Relaxed point defects in HgSb2 (P-3m1)

Each is one defect in a periodic cell, named by the atoms that it adds and removes. Nearby atoms may have rearranged, and its site needn't be the most stable one. Unless it was free, the lattice is the bulk crystal's, which may come from another functional.

One interstitial O atom (Hg24OSb48), relaxed in r2SCAN with the lattice free:
73
Lattice="-0.0487 -0.0281 11.4319 0.0356 14.7808 -0.0387 -12.8184 7.3595 0.0388" pbc="T T T"
Hg -2.144 3.683 0.012
Hg -8.544 7.384 0.039
Hg -2.142 11.085 -0.017
Hg -12.795 14.746 0.039
Hg -4.237 14.779 -0.003
Hg 0.019 14.78 -0.027
Hg -6.389 18.44 -0.017
Sb -12.395 10.069 1.907
Sb -2.134 6.102 2.031
Sb -4.304 9.773 2.044
Sb -0.026 9.852 2.02
Sb -8.606 17.224 2.044
Sb -6.433 6.108 2.059
Sb -10.736 6.157 2.07
Sb -8.489 9.828 2.089
Sb -2.227 13.444 2.103
Sb -6.415 13.521 2.077
Sb -10.65 13.572 2.089
Sb -4.388 17.187 2.103
O -1.251 1.742 2.209
Sb -2.131 8.58 3.639
Sb 0.007 12.315 3.641
Sb -8.588 4.921 3.678
Sb -4.284 4.905 3.68
Sb -10.643 8.613 3.705
Sb -6.379 8.555 3.697
Sb -4.304 12.211 3.683
Sb -12.779 12.314 3.705
Sb -8.524 12.304 3.697
Sb -2.319 15.886 3.73
Sb -10.698 16.035 3.697
Sb -6.494 16.004 3.683
Hg -2.09 3.657 5.648
Hg -6.452 3.698 5.733
Hg -4.272 7.347 5.748
Hg -12.831 7.418 5.687
Hg -0.042 7.398 5.726
Hg -6.434 11.017 5.744
Hg -2.122 11.041 5.694
Hg -4.395 14.687 5.694
Hg -8.593 14.757 5.744
Hg -10.69 18.465 5.748
Hg -8.567 7.321 5.764
Hg -10.7 11.047 5.756
Sb -6.38 13.542 7.707
Sb -2.129 13.534 7.736
Sb -4.297 2.445 7.775
Sb -0.044 2.439 7.79
Sb -10.743 6.135 7.811
Sb -6.446 6.123 7.796
Sb -2.158 6.107 7.772
Sb -8.563 9.805 7.766
Sb -4.276 9.807 7.77
Sb -0.019 9.833 7.757
Sb -10.707 13.519 7.766
Sb -8.562 17.231 7.77
Sb -8.503 12.316 9.315
Sb -4.263 12.301 9.348
Sb -6.396 15.995 9.348
Sb -2.176 1.209 9.406
Sb -8.586 4.91 9.426
Sb -4.314 4.893 9.39
Sb -10.685 8.614 9.407
Sb -6.424 8.6 9.394
Sb -2.14 8.587 9.387
Sb -12.8 12.277 9.407
Sb -0.018 12.296 9.351
Sb -10.681 15.974 9.394
Hg -10.422 11.208 11.318
Hg -4.299 7.335 11.43
Hg -6.418 11.075 11.428
Hg -8.535 14.741 11.428
Hg -10.715 18.447 11.43
